Relaxed point defects in GaAlSnMgN4 (I-4)

Each is one defect in a periodic cell, named by the atoms that it adds and removes. Nearby atoms may have rearranged, and its site needn't be the most stable one. Unless it was free, the lattice is the bulk crystal's, which may come from another functional.

One interstitial H atom (Al5Ga5HMg5N20Sn5, net moment 0.9 μB), relaxed in r2SCAN with the lattice free:
41
Lattice="6.987 -2.3019 -4.562 2.3548 6.9932 -4.5666 7.0114 -2.294 4.5961" pbc="T T T"
N 8.604 3.766 -7.716
H 9.007 4.471 -7.085
Al 9.41 2.332 -6.786
Mg 6.947 4.671 -6.814
N 8.215 1.315 -5.735
N 5.793 3.344 -5.734
N 10.521 3.389 -5.66
Sn 9.373 0.046 -4.554
Ga 7.011 2.334 -4.559
Sn 4.664 4.639 -4.558
Ga 11.705 2.353 -4.518
Sn 9.359 4.678 -4.508
N 8.08 -1.081 -3.416
N 5.963 1.127 -3.407
N 10.648 1.166 -3.361
N 3.364 3.509 -3.404
N 8.049 3.528 -3.381
N 12.746 3.562 -3.366
N 5.957 5.767 -3.396
Mg 9.339 -2.307 -2.26
Al 7.008 0.013 -2.285
Al 11.657 0.011 -2.25
Mg 4.668 2.311 -2.294
Mg 9.334 2.34 -2.251
Al 7.006 4.65 -2.267
N 12.794 -3.592 -1.164
N 5.872 -1.041 -1.154
N 3.471 1.026 -1.176
N 8.139 1.025 -1.171
N 5.848 3.612 -1.182
N 10.571 3.631 -1.169
N 10.528 -1.02 -1.128
Sn 11.677 -2.302 0.027
Ga 4.643 -0.027 0.008
Ga 9.322 0.018 0.027
Sn 6.959 2.298 0.031
N 8.296 -1.174 1.21
N 5.642 1.14 1.197
Al 9.349 -2.302 2.305
Mg 7.012 0.038 2.303
Ga 7.089 -2.248 4.516
